Relaxed surfaces of TaAlPt (F-43m)

Miller indices refer to the conventional cell with roughly a = 6.0 Å. A slab's termination, or an adsorbate's site, needn't be the most stable one. Unless it was free, the lattice is the bulk crystal's, which may come from another functional.

A (111) slab (4 Al, 4 Pt and 4 Ta atoms), relaxed in r2SCAN with the first 6 atoms held:
12
Lattice="4.2672 0 0 -2.1336 3.6955 0 0 0 27.0946" pbc="T T F"
Al 2.134 1.232 10.934
Pt 0 0 11.805
Ta 0 2.464 12.676
Al 0 0 14.418
Pt 0 2.464 15.289
Ta 2.134 1.232 16.16
Al 0 2.464 7.728
Pt 2.134 1.232 8.405
Ta 0 0 9.148
Al 0 2.464 17.913
Pt 2.134 1.232 18.795
Ta 0 0 19.549

A (110) slab (7 Al, 7 Pt and 7 Ta atoms), relaxed in r2SCAN:
21
Lattice="4.2672 0 0 0 6.0348 0 0 0 27.7017" pbc="T T F"
Ta 0 0.013 7.474
Al 0 2.855 7.534
Pt 2.134 1.429 7.594
Al 2.134 0.013 9.609
Ta 2.134 3.06 9.577
Pt 0 4.562 9.577
Ta 0 0.031 11.716
Pt 2.134 1.538 11.722
Al 0 3.042 11.721
Al 2.134 0.034 13.851
Ta 2.134 3.053 13.851
Pt 0 4.561 13.851
Ta 0 0.031 15.986
Pt 2.134 1.538 15.98
Al 0 3.042 15.981
Al 2.134 0.013 18.093
Ta 2.134 3.06 18.125
Pt 0 4.562 18.125
Pt 2.134 1.429 20.108
Ta 0 0.013 20.228
Al 0 2.855 20.168

A (100) slab (10 Al, 10 Pt and 10 Ta atoms), relaxed in r2SCAN with the first 12 atoms held:
30
Lattice="6.0348 0 0 0 6.0348 0 0 0 28.4783" pbc="T T F"
Al 0 0 11.976
Ta 3.017 0 11.976
Ta 0 3.017 11.976
Al 3.017 3.017 11.976
Pt 4.526 1.509 13.485
Pt 1.509 4.526 13.485
Ta 0 0 14.993
Al 3.017 0 14.993
Al 0 3.017 14.993
Ta 3.017 3.017 14.993
Pt 1.509 1.509 16.502
Pt 4.526 4.526 16.502
Pt 4.526 1.509 7.64
Pt 1.509 4.526 7.64
Al 3.017 0 8.899
Al 0 3.017 8.899
Ta 0 0 9.007
Ta 3.017 3.017 9.007
Pt 1.509 1.509 10.48
Pt 4.526 4.526 10.48
Ta 2.984 0.034 18.032
Ta 0.034 2.984 18.032
Al 3.042 3.042 17.994
Al 6.011 6.011 17.994
Pt 4.526 1.509 19.507
Pt 1.509 4.526 19.507
Ta 0.543 0.543 20.801
Ta 2.474 2.474 20.801
Al 5.681 3.372 20.986
Al 3.372 5.681 20.986

A (331) slab (10 Al, 10 Pt and 10 Ta atoms), relaxed in r2SCAN with the first 12 atoms held:
30
Lattice="4.2672 0 0 2.1336 9.3002 0 0 0 28.0525" pbc="T T F"
Al 4.267 3.916 11.603
Pt 2.134 2.447 11.95
Ta 4.267 0.979 12.296
Al 2.134 7.342 12.988
Pt 4.267 5.874 13.334
Ta 2.134 4.405 13.68
Al 2.134 1.468 14.372
Pt 0 0 14.718
Ta 4.267 7.832 15.065
Al 4.267 4.895 15.757
Pt 2.134 3.426 16.103
Ta 4.267 1.958 16.449
Al 4.267 2.715 7.703
Pt 2.134 1.334 7.975
Ta 2.134 9.252 8.15
Al 2.134 6.233 8.973
Pt 4.267 4.851 9.25
Ta 2.134 3.408 9.482
Al 2.134 0.463 10.268
Pt 2.134 8.319 10.562
Ta 4.267 6.857 10.89
Al 2.134 8.341 17.153
Pt 4.267 6.885 17.493
Ta 2.134 5.406 17.814
Al 2.134 2.387 18.515
Pt 4.267 0.948 18.895
Ta 4.267 8.803 19.186
Al 4.267 5.739 19.894
Pt 2.134 4.285 20.105
Ta 4.267 2.955 20.521
